Relaxed structures from a DFT study of these cases:
- an O vacancy with added N near the interface of amorphous Al2O3 on amorphous InGa3Zn2O8
- an O vacancy near the interface of amorphous Al2O3 on amorphous InGa3Zn2O8

They can include metastable forms and reference structures, such as a clean host or a free molecule. Learned potentials proposed many of the starting structures, and made any amorphous part.

A periodic cell (Al52Ga30In10NO157Zn20, charge +3), relaxed in r2SCAN:
270
Lattice="11 0 0 0 11 0 0 0 25.3497" pbc="T T T"
O 7.828 9.415 0.115
Ga 8.359 3.851 0.222
Ga 2.61 6.465 0.235
O 0.299 9.894 0.328
In 2.594 3.488 0.431
Zn 7.342 0.296 0.686
Zn 3.688 0.351 0.714
N 5.947 7.195 0.826
Ga 9.521 9.127 0.878
Ga 5.55 5.118 1.114
O 3.662 5.277 1.087
O 8.792 5.48 1.149
O 1.378 7.57 1.088
In 10.769 6.18 1.22
O 5.781 3.186 1.266
O 8.967 2.829 1.631
O 0.304 1.027 1.737
O 3.103 1.993 1.727
Zn 10.886 2.886 1.719
O 5.446 7.933 1.678
Zn 1.433 9.414 1.944
O 3.282 9.832 1.865
O 8.911 10.542 2.107
O 6.154 0.303 2.27
O 0.69 4.519 2.26
O 9.803 7.827 2.262
Ga 5.937 2.07 2.691
Zn 8.285 6.272 2.863
O 5.809 5.58 2.962
Ga 10.241 0.37 3.116
Zn 8.695 3.504 3.375
Ga 2.79 1.965 3.512
O 7.435 7.862 3.474
In 7.288 9.938 3.453
O 0.334 9.816 3.563
Ga 3.796 9.905 3.592
Ga 5.743 7.314 3.768
O 4.567 2.583 3.916
O 0.839 6.748 3.92
Ga 10.57 8.078 3.942
O 7.194 2.39 3.989
Ga 1.139 4.82 4.029
Zn 4.614 4.625 4.091
O 5.38 9.281 4.218
O 2.905 0.341 4.299
O 9.886 1.814 4.274
O 8.666 5.104 4.357
O 1.613 2.918 4.467
O 2.909 5.2 4.758
O 8.601 10.601 4.938
O 2.913 8.812 4.98
Zn 1.527 10.286 5.122
Ga 8.185 1.404 5.254
Zn 2.255 7.006 5.29
O 4.986 7.035 5.398
Ga 5.413 2.375 5.612
O 9.87 7.957 5.593
O 5.847 4.188 5.712
O 0.351 4.644 5.757
Zn 10.572 2.846 5.884
O 6.489 0.951 6.038
Ga 4.494 8.695 6.127
In 7.766 4.87 6.273
O 8.632 2.74 6.546
In 2.275 3.793 6.489
Zn 10.59 6.307 6.513
O 0.453 10.282 6.646
O 3.939 2.424 6.732
Zn 4.749 5.613 6.676
In 8.993 9.488 6.73
O 4.417 10.344 6.968
O 1.364 7.13 7.078
O 6.947 9.069 7.166
O 0.87 2.394 7.42
O 9.157 5.622 7.522
Ga 6.181 10.725 7.488
O 3.28 5.095 7.719
Ga 0.787 8.73 7.697
Zn 1.438 0.518 7.783
O 6.29 5.867 7.808
O 4.124 7.989 7.94
O 8.787 0.131 8.158
O 10.076 8.614 8.368
Ga 4.373 1.961 8.451
O 6.079 1.231 8.647
In 8.047 2.153 8.57
Zn 2.814 6.636 8.775
In 6.149 7.785 8.831
O 1.916 9.553 8.836
Ga 3.771 9.781 8.757
O 3.124 0.723 8.892
Ga 0.404 2.711 9.225
Ga 5.664 4.785 9.264
Zn 8.875 5.063 9.333
O 7.253 3.926 9.364
O 5.533 9.799 9.49
O 9.694 3.173 9.555
O 0.242 0.852 9.709
O 4.493 3.339 9.654
O 1.61 3.954 9.835
Ga 9.497 7.896 9.939
Ga 9.569 10.955 9.865
O 7.76 7.368 10.027
O 4.884 6.269 10.056
Zn 1.887 0.067 10.395
O 10.052 6.223 10.416
O 2.01 6.956 10.547
Zn 6.283 0.29 10.561
O 8.189 1.032 10.592
Ga 3.081 3.376 10.843
O 9.854 9.468 10.962
In 0.737 5.384 11.226
O 3.068 9.784 11.185
O 2.461 1.756 11.482
In 9.174 2.626 11.707
Zn 7.913 6.335 11.78
Ga 2.219 8.3 11.835
Ga 4.511 6.354 11.866
O 5.321 1.051 12.046
O 0.031 3.53 12.094
O 3.548 4.686 12.064
O 8.247 4.488 12.162
Zn 3.693 0.159 12.479
O 6.144 6.917 12.46
O 10.305 1.04 12.785
Ga 1.075 1.565 12.762
Ga 9.914 9.144 12.845
O 3.508 7.506 12.944
O 8.565 7.875 12.967
O 0.683 8.358 12.964
O 0.707 5.668 13.306
O 1.989 0.035 13.424
Ga 6.212 1.881 13.395
O 8.06 2.127 13.623
O 6.016 3.695 13.649
Ga 6.811 8.281 13.557
Zn 4.128 4.108 13.782
Al 7.86 4.109 13.844
O 6.616 10.075 13.765
Al 0.207 4.084 13.878
O 1.423 2.784 14.031
Al 0.765 7.104 14.266
O 9.765 10.046 14.442
Ga 9.485 0.957 14.577
O 9.573 4.045 14.597
O 7.542 5.625 14.805
Al 3.791 7.538 14.798
O 4.247 5.735 14.978
O 5.559 1.39 15.111
O 5.816 7.649 15.089
O 3.443 9.342 15.059
Al 2.063 10.495 15.083
O 2.151 6.861 15.271
O 10.401 7.314 15.326
Al 6.528 10.879 15.304
O 3.351 3.458 15.519
Al 5.915 5.82 15.612
Al 8.844 6.518 15.707
Al 1.563 2.528 15.804
O 0.885 4.324 15.832
Al 2.585 5.173 15.838
O 8.12 0.403 15.906
O 10.608 1.927 15.883
Al 10.019 9.021 15.948
O 2.377 0.958 16.016
O 0.766 9.672 16.014
O 8.328 8.235 16.072
Al 4.865 2.729 16.161
Al 9.899 3.6 16.371
O 5.887 4.16 16.471
O 5.815 9.847 16.521
Al 6.654 8.241 16.714
Al 4.144 9.4 16.699
O 8.199 2.925 16.946
O 9.099 5.231 16.942
O 4.149 7.688 17.002
O 6.762 6.399 17.184
Al 7.41 4.475 17.345
Al 8.09 1.264 17.452
O 2.685 5.335 17.588
O 4.428 1.99 17.662
O 1.68 2.596 17.745
Al 1.268 9.655 17.738
O 3.027 10.225 17.669
Al 2.814 1.055 17.889
Al 2.992 7.004 18.133
O 10.303 9.15 18.07
O 10.465 3.513 18.18
O 1.53 7.993 18.239
O 6.657 0.697 18.324
Al 1.347 4.356 18.352
O 6.965 8.582 18.441
O 9.479 0.853 18.471
Al 0.052 1.832 18.491
O 1.031 0.24 18.558
O 0.285 5.752 18.681
Al 9.598 5.085 18.933
Al 7.386 6.886 18.903
Al 10.878 7.481 18.929
O 7.631 4.813 19.083
O 9.131 6.899 19.066
Al 5.252 1.63 19.212
Al 6.503 10.134 19.294
Al 9.563 10.274 19.306
O 3.523 0.994 19.67
O 4.897 9.401 19.709
O 3.637 6.807 19.754
O 2.089 4.245 20.07
O 6.149 6.515 20.14
O 0.605 1.937 20.212
O 6.048 2.994 20.172
O 8.054 10.079 20.198
Al 1.11 0.193 20.443
Al 6.341 4.768 20.519
O 5.856 0.531 20.63
Al 5.047 7.87 20.646
O 2.244 9.789 20.614
O 9.885 4.718 20.671
O 0.274 7.577 20.663
O 10.548 10.385 20.734
Al 3.914 10.543 20.659
Al 3.089 5.534 20.825
Al 1.447 3.043 21.223
Al 0.158 5.87 21.432
Al 6.712 1.882 21.469
Al 1.82 8.189 21.501
O 4.527 4.736 21.554
O 6.321 8.585 21.807
O 1.891 6.283 21.878
O 3.704 8.144 21.88
Al 7.695 9.606 21.855
O 8.38 2.383 22.034
O 7.308 4.894 22.081
Al 9.033 4.246 22.18
O 1.097 0.462 22.263
O 2.81 2.449 22.253
O 0.549 3.981 22.381
Al 10.708 10.251 22.535
O 4.015 10.949 22.488
Al 4.26 3.363 22.64
O 9.193 9.107 22.669
O 9.978 6.041 22.753
O 7.235 0.104 22.879
O 5.73 2.395 22.864
Al 2.572 0.83 23.043
O 0.862 8.903 22.988
Al 9.376 7.502 23.423
Al 8.545 1.343 23.49
Al 6.661 5.742 23.498
Al 4.249 8.038 23.5
Al 5.49 10.899 23.493
O 10.07 0.502 23.914
O 5.203 6.63 23.91
O 7.739 7.082 23.937
O 9.43 3.862 24.015
Al 0.208 4.055 24.055
O 5.342 9.265 24.228
O 4.147 3.446 24.409
O 2.767 7.893 24.459
O 2.208 0.548 24.729
Al 6.711 8.265 24.737
Al 0.993 8.471 24.707
Al 5.799 2.617 24.781
O 6.669 4.528 24.842
O 7.609 1.951 24.887
O 10.28 7.738 24.932
O 5.253 0.854 24.977
O 1.218 5.228 25
O 0.682 2.665 25.091
Al 0.474 0.749 25.257

A periodic cell (Al52Ga30In10NO157Zn20, charge +1), relaxed in r2SCAN:
270
Lattice="11 0 0 0 11 0 0 0 25.3497" pbc="T T T"
Ga 8.399 3.887 0.242
N 5.322 6.994 0.233
O 7.922 9.423 0.209
O 0.269 9.919 0.284
In 2.505 3.832 0.543
Zn 3.62 0.559 0.678
Zn 7.671 0.392 0.767
Ga 9.605 9.076 0.945
Ga 5.462 5.119 1.009
Ga 3.471 7.814 0.986
O 9.02 5.436 1.129
O 1.562 7.738 1.142
O 5.862 3.163 1.227
In 0.064 6.177 1.277
O 8.948 2.783 1.637
O 3.354 9.853 1.632
O 2.994 2.125 1.667
O 3.708 5.078 1.669
O 0.369 0.916 1.814
Zn 10.883 2.801 1.762
Zn 1.416 9.92 1.932
O 6.269 0.312 2.149
O 8.994 10.548 2.151
O 0.786 4.385 2.333
O 9.862 7.776 2.318
Ga 6.031 2.045 2.632
Zn 8.292 6.385 2.699
O 6.092 5.504 2.778
O 4.045 7.737 2.792
O 7.16 8.012 2.793
Ga 10.258 0.336 3.253
Zn 8.632 3.699 3.284
Ga 3.9 9.735 3.437
In 7.286 9.977 3.448
Ga 2.829 1.937 3.461
Zn 4.451 4.548 3.486
Ga 5.695 7.194 3.478
O 0.369 9.79 3.622
O 4.63 2.526 3.836
O 0.927 6.669 3.779
O 2.813 0.2 3.948
O 7.279 2.421 3.932
Ga 10.696 8.03 3.96
Ga 1.255 4.756 4.083
O 10.014 1.856 4.308
O 8.718 5.279 4.284
Zn 2.757 7.09 4.273
O 5.449 9.723 4.406
O 1.791 2.898 4.579
O 3.087 5.212 4.71
O 8.684 10.662 4.893
O 2.989 8.838 5.01
Zn 1.639 10.27 5.135
Ga 8.299 1.509 5.219
O 5.275 7.206 5.253
Ga 5.511 2.511 5.525
O 5.953 4.275 5.58
O 10.005 7.966 5.624
O 0.512 4.666 5.814
Zn 10.674 2.891 5.916
Ga 4.631 8.806 6.02
O 6.626 1.131 6.064
In 7.809 5.002 6.212
Zn 4.812 5.724 6.344
O 8.739 2.848 6.508
In 2.438 3.832 6.541
Zn 10.753 6.307 6.609
O 4.065 2.433 6.705
In 9.124 9.563 6.699
O 0.566 10.265 6.669
O 4.506 10.432 6.973
O 7.076 9.174 7.183
O 0.955 2.435 7.447
O 1.363 7.041 7.426
Ga 6.283 10.819 7.351
O 9.203 5.705 7.494
O 3.634 5.074 7.735
O 6.299 6.001 7.653
Zn 1.488 0.553 7.783
O 4.198 8.051 7.811
Ga 0.862 8.718 7.774
O 8.883 0.249 8.079
Ga 4.445 1.927 8.426
O 10.118 8.797 8.448
In 8.039 2.215 8.495
O 6.127 1.167 8.671
Zn 2.898 6.68 8.694
Ga 3.853 9.794 8.685
In 6.173 7.817 8.769
O 3.155 0.744 8.887
Ga 5.458 4.831 8.945
O 2.009 9.56 8.886
O 7.133 3.994 9.109
Ga 0.379 2.735 9.221
Zn 8.772 5.125 9.268
O 9.661 3.221 9.538
O 4.508 3.293 9.649
O 5.494 9.712 9.612
O 0.258 0.875 9.719
O 1.621 3.96 9.817
Ga 9.591 10.949 9.8
Ga 9.506 7.902 9.921
O 4.851 6.296 9.961
O 7.778 7.326 9.976
Zn 1.922 0.057 10.373
O 10.054 6.225 10.391
Zn 6.294 0.246 10.55
O 8.204 1.017 10.558
O 2.087 6.936 10.592
Ga 3.094 3.349 10.812
O 9.809 9.478 10.974
In 0.75 5.397 11.187
O 3.017 9.802 11.297
O 2.458 1.755 11.503
In 9.156 2.606 11.671
Zn 7.864 6.311 11.73
Ga 4.457 6.36 11.764
Ga 2.204 8.292 11.867
O 5.321 1.031 12.048
O 3.541 4.673 12.036
O 0.007 3.532 12.056
O 8.205 4.46 12.141
O 6.097 6.895 12.415
Zn 3.679 0.17 12.511
O 10.288 1.058 12.801
Ga 1.064 1.558 12.763
Ga 9.87 9.12 12.832
O 3.5 7.472 12.956
O 8.522 7.844 12.959
O 0.648 8.345 12.984
O 0.678 5.653 13.294
Ga 6.188 1.871 13.394
O 1.966 0.061 13.475
Ga 6.76 8.245 13.525
O 8.034 2.114 13.622
O 5.99 3.681 13.68
Al 0.156 4.068 13.823
Zn 4.104 4.128 13.763
Al 7.835 4.093 13.83
O 6.584 10.038 13.773
O 1.369 2.79 14.04
Al 0.732 7.079 14.266
O 9.726 10.032 14.427
Ga 9.457 0.95 14.569
O 9.548 4.034 14.591
O 7.514 5.608 14.799
Al 3.761 7.508 14.786
O 4.216 5.712 15.006
O 5.532 1.369 15.112
O 5.782 7.622 15.083
O 3.389 9.309 15.079
Al 2.022 10.481 15.11
O 2.117 6.83 15.276
O 10.364 7.294 15.325
Al 6.499 10.855 15.303
O 3.317 3.438 15.513
Al 5.891 5.793 15.615
Al 8.806 6.499 15.714
Al 1.512 2.513 15.813
O 8.093 0.377 15.912
O 10.573 1.908 15.887
O 0.846 4.301 15.887
Al 2.551 5.144 15.854
Al 9.977 9.007 15.925
O 2.331 0.947 16.042
O 0.71 9.667 16.036
O 8.297 8.221 16.078
Al 4.831 2.71 16.156
Al 9.889 3.59 16.375
O 5.862 4.136 16.485
O 5.771 9.828 16.516
Al 6.616 8.225 16.71
Al 4.102 9.373 16.711
O 9.066 5.205 16.94
O 8.178 2.896 16.952
O 4.131 7.668 17.032
O 6.742 6.383 17.176
Al 7.388 4.441 17.358
Al 8.071 1.235 17.462
O 2.665 5.311 17.603
O 4.392 1.966 17.659
O 2.98 10.204 17.674
O 1.641 2.576 17.773
Al 1.212 9.636 17.764
Al 2.769 1.036 17.904
Al 2.955 6.982 18.143
O 10.278 9.133 18.123
O 10.42 3.486 18.208
O 1.494 7.97 18.238
O 6.632 0.675 18.334
Al 1.315 4.339 18.366
O 6.935 8.571 18.436
O 9.445 0.824 18.506
Al 0.018 1.816 18.541
O 0.998 0.223 18.589
O 0.246 5.733 18.658
Al 7.353 6.869 18.897
Al 9.568 5.067 18.952
Al 10.848 7.456 18.95
O 7.603 4.79 19.093
O 9.095 6.879 19.067
Al 5.211 1.62 19.213
Al 6.476 10.114 19.314
Al 9.523 10.244 19.359
O 3.48 0.977 19.675
O 4.87 9.379 19.725
O 3.572 6.795 19.772
O 2.054 4.231 20.094
O 6.085 6.49 20.092
O 5.983 2.993 20.174
O 8.009 10.028 20.245
O 0.585 1.918 20.255
Al 1.088 0.162 20.476
Al 6.278 4.763 20.537
O 5.795 0.524 20.62
Al 4.997 7.834 20.642
O 2.232 9.754 20.632
O 9.853 4.727 20.692
O 0.243 7.545 20.681
Al 3.897 10.535 20.672
O 10.521 10.36 20.775
Al 3.031 5.534 20.861
Al 1.419 3.037 21.27
Al 6.644 1.871 21.485
Al 0.099 5.863 21.519
Al 1.786 8.161 21.543
O 4.485 4.774 21.593
O 6.274 8.499 21.82
O 1.84 6.269 21.921
O 3.686 8.073 21.909
Al 7.645 9.553 21.919
O 8.31 2.418 21.974
O 7.248 4.966 22.092
Al 8.963 4.269 22.182
O 1.106 0.42 22.276
O 2.798 2.459 22.309
O 0.506 3.978 22.412
O 4.018 10.9 22.509
Al 10.691 10.206 22.583
Al 4.21 3.436 22.734
O 9.158 9.075 22.725
O 7.205 0.148 22.82
O 9.847 6.046 22.776
O 5.678 2.448 22.871
O 0.85 8.843 23.021
Al 2.574 0.813 23.063
Al 8.545 1.406 23.445
Al 4.306 8.235 23.495
Al 5.507 10.969 23.534
Al 6.693 5.8 23.555
Al 9.358 7.504 23.56
O 10.032 0.503 23.864
O 9.35 3.763 23.954
Al 0.126 3.961 24.098
O 5.12 6.672 24.054
O 7.687 7.148 24.091
O 5.512 9.33 24.237
O 4.154 3.642 24.489
O 2.937 8.331 24.574
O 2.148 0.54 24.715
Al 5.792 2.651 24.799
O 6.713 4.544 24.821
Al 1.108 8.456 24.777
O 5.129 0.964 24.915
O 7.599 1.919 24.86
O 1.038 5.141 25.026
O 10.365 7.711 25.002
O 0.54 2.585 25.14
Al 6.703 8.291 25.061
Al 0.435 0.76 25.236

A periodic cell (Al52Ga30In10NO157Zn20, charge +1), relaxed in r2SCAN:
270
Lattice="11 0 0 0 11 0 0 0 25.3497" pbc="T T T"
Ga 8.364 4.062 0.19
N 5.435 7.021 0.151
O 7.959 9.482 0.227
O 0.315 9.954 0.318
In 2.477 3.887 0.451
Zn 3.598 0.737 0.719
Zn 7.677 0.426 0.785
Ga 5.497 5.135 0.873
Ga 3.441 7.285 0.957
Ga 9.633 9.144 0.975
O 8.995 5.566 1.125
O 1.549 7.736 1.217
O 5.679 3.162 1.273
O 3.622 5.418 1.262
In 0.027 6.216 1.305
O 8.903 2.918 1.573
O 2.924 2.297 1.716
Zn 10.841 2.908 1.699
O 0.33 1.045 1.767
O 3.316 10.16 1.761
Zn 1.49 9.703 1.93
O 6.291 0.334 2.177
O 9.021 10.596 2.183
O 0.751 4.46 2.353
O 9.861 7.853 2.368
Ga 6.02 2.061 2.641
O 6.001 5.563 2.697
Zn 8.283 6.484 2.703
O 4.009 7.828 2.697
O 7.127 8.069 2.719
Ga 10.339 0.402 3.199
Zn 8.572 3.78 3.229
Ga 5.637 7.283 3.383
Ga 2.815 2.014 3.494
Ga 3.906 9.901 3.459
In 7.311 10.004 3.452
O 0.421 9.85 3.619
Zn 4.757 4.575 3.784
O 0.935 6.727 3.834
O 4.638 2.542 3.877
O 7.29 2.458 3.922
Ga 10.724 8.1 3.99
Ga 1.279 4.816 4.088
O 2.91 0.355 4.188
Zn 2.792 7.147 4.178
O 10.032 1.852 4.32
O 8.638 5.337 4.266
O 5.466 9.743 4.409
O 1.771 2.969 4.619
O 3.131 5.255 4.63
O 8.638 10.681 4.939
O 3 8.88 4.981
Ga 8.314 1.542 5.196
O 5.285 7.226 5.189
Zn 1.658 10.322 5.159
O 5.891 4.293 5.549
Ga 5.476 2.489 5.569
O 10.027 8.014 5.651
O 0.517 4.725 5.826
Zn 10.686 2.936 5.877
Ga 4.635 8.831 5.979
O 6.648 1.181 6.108
In 7.782 5.032 6.195
Zn 4.773 5.826 6.36
O 8.733 2.906 6.479
In 2.422 3.857 6.556
Zn 10.74 6.339 6.614
In 9.12 9.592 6.702
O 0.587 10.287 6.702
O 4.052 2.455 6.754
O 4.518 10.443 6.977
O 7.084 9.18 7.216
Ga 6.294 10.826 7.348
O 0.937 2.466 7.447
O 9.166 5.764 7.481
O 1.321 7.057 7.496
O 6.286 6.002 7.63
O 3.627 5.098 7.731
Zn 1.502 0.604 7.763
O 4.211 8.044 7.765
Ga 0.854 8.75 7.801
O 8.881 0.284 8.055
Ga 4.442 1.913 8.459
In 8.025 2.223 8.45
O 10.107 8.885 8.494
O 6.121 1.151 8.694
Zn 2.892 6.712 8.694
Ga 3.857 9.782 8.666
In 6.175 7.817 8.763
O 3.137 0.736 8.894
Ga 5.437 4.83 8.925
O 2.035 9.513 8.935
O 7.114 3.994 9.082
Ga 0.358 2.738 9.223
Zn 8.763 5.128 9.239
O 9.633 3.218 9.515
O 5.467 9.681 9.639
O 0.253 0.874 9.716
O 4.5 3.297 9.659
O 1.623 3.959 9.796
Ga 9.598 10.918 9.762
O 4.846 6.299 9.943
Ga 9.497 7.904 9.922
O 7.777 7.304 9.97
Zn 1.909 0.042 10.373
O 10.068 6.226 10.354
O 8.205 0.972 10.549
Zn 6.295 0.215 10.555
O 2.127 6.936 10.616
Ga 3.082 3.349 10.813
O 9.803 9.47 10.989
In 0.767 5.414 11.143
O 2.994 9.818 11.345
O 2.453 1.766 11.529
In 9.125 2.566 11.634
Zn 7.847 6.287 11.723
Ga 4.431 6.36 11.742
Ga 2.202 8.298 11.892
O 5.317 1.026 12.04
O 10.997 3.507 11.956
O 3.519 4.675 12.036
O 8.235 4.444 12.143
O 6.081 6.876 12.398
Zn 3.672 0.187 12.526
O 10.29 1.091 12.823
Ga 1.07 1.576 12.795
Ga 9.857 9.091 12.829
O 3.497 7.459 12.964
O 8.509 7.818 12.951
O 0.643 8.324 13
O 0.619 5.633 13.267
Ga 6.179 1.869 13.384
O 1.956 0.088 13.502
Ga 6.745 8.227 13.506
O 8.024 2.107 13.616
O 5.987 3.68 13.656
Al 0.055 4.04 13.666
Zn 4.102 4.127 13.756
Al 7.835 4.072 13.825
O 6.58 10.022 13.755
O 1.287 2.853 14.08
Al 0.713 7.041 14.265
O 9.727 10.019 14.411
Ga 9.456 0.94 14.571
O 9.562 4.01 14.595
O 7.518 5.589 14.781
Al 3.748 7.476 14.783
O 4.219 5.689 15.015
O 5.529 1.356 15.098
O 5.772 7.604 15.065
O 3.349 9.276 15.072
Al 1.995 10.466 15.121
O 2.104 6.768 15.262
O 10.351 7.272 15.325
Al 6.499 10.843 15.284
O 3.311 3.411 15.5
Al 5.897 5.77 15.6
Al 8.79 6.483 15.725
Al 1.475 2.487 15.849
O 8.095 0.349 15.9
O 10.567 1.879 15.902
Al 2.572 5.107 15.883
Al 9.964 8.991 15.905
O 2.32 0.927 16.049
O 0.684 9.657 16.05
O 0.877 4.26 16.15
O 8.288 8.215 16.065
Al 4.823 2.685 16.153
Al 9.905 3.567 16.395
O 5.865 4.109 16.47
O 5.752 9.816 16.485
Al 6.6 8.217 16.684
Al 4.086 9.36 16.686
O 8.18 2.854 16.936
O 9.059 5.173 16.927
O 4.133 7.66 17.036
O 6.755 6.372 17.14
Al 7.397 4.396 17.338
Al 8.087 1.197 17.46
O 2.721 5.3 17.626
O 4.391 1.931 17.652
O 2.977 10.169 17.681
O 1.631 2.507 17.817
Al 1.191 9.607 17.778
Al 2.763 1.002 17.919
Al 2.945 6.975 18.137
O 10.383 3.439 18.242
Al 1.269 4.326 18.241
O 1.479 7.939 18.219
O 10.273 9.101 18.157
O 6.642 0.627 18.317
O 6.918 8.558 18.408
O 9.435 0.778 18.536
O 0.997 0.181 18.618
Al 0.014 1.785 18.589
O 0.212 5.713 18.624
Al 7.339 6.85 18.858
Al 9.556 5.035 18.98
Al 10.836 7.424 18.959
O 7.595 4.755 19.067
O 9.07 6.852 19.082
Al 5.217 1.576 19.2
Al 6.502 10.092 19.317
Al 9.527 10.2 19.398
O 3.504 0.917 19.674
O 3.499 6.828 19.798
O 4.962 9.327 19.871
O 2.001 4.233 20.047
O 5.999 6.429 19.965
O 5.991 2.951 20.139
O 0.58 1.877 20.292
O 8.003 9.921 20.281
Al 1.108 0.125 20.495
Al 6.25 4.718 20.462
O 5.826 0.496 20.6
Al 4.929 7.726 20.613
O 2.26 9.706 20.641
O 9.834 4.716 20.721
O 0.264 7.504 20.683
Al 3.913 10.505 20.716
Al 2.996 5.489 20.826
O 10.533 10.339 20.803
Al 1.42 3.043 21.245
Al 6.651 1.847 21.468
O 4.482 4.747 21.508
Al 0.125 5.821 21.542
Al 1.805 8.128 21.559
O 1.88 6.267 21.936
O 6.538 8.044 21.877
O 8.284 2.431 21.985
O 7.231 5.084 21.983
O 3.772 8.088 21.967
Al 7.695 9.459 21.968
Al 8.884 4.307 22.195
O 1.155 0.38 22.284
O 2.813 2.465 22.257
O 0.563 4.026 22.398
O 4.035 10.915 22.524
Al 10.735 10.213 22.615
Al 4.236 3.433 22.702
O 7.218 0.083 22.781
O 5.666 2.384 22.843
O 9.873 6.068 22.79
O 9.227 9.078 22.752
Al 6.715 6.52 22.908
Al 2.6 0.852 23.07
O 0.891 8.824 23.053
Al 8.552 1.389 23.445
Al 5.524 0.046 23.557
Al 9.452 7.525 23.606
Al 4.275 8.257 23.603
O 10.063 0.518 23.86
O 9.335 3.797 23.929
O 5.199 6.731 23.969
Al 0.101 4.02 24.066
O 7.774 7.232 24.101
O 5.582 9.352 24.144
O 4.123 3.621 24.442
O 2.166 0.609 24.719
O 2.933 8.219 24.678
O 7.583 1.85 24.837
Al 5.822 2.701 24.816
O 6.682 4.445 24.843
Al 1.132 8.463 24.822
O 5.12 1.007 24.944
O 0.971 5.215 25.014
O 0.56 2.65 25.094
O 10.403 7.754 25.056
Al 6.753 8.336 25.093
Al 0.464 0.81 25.258
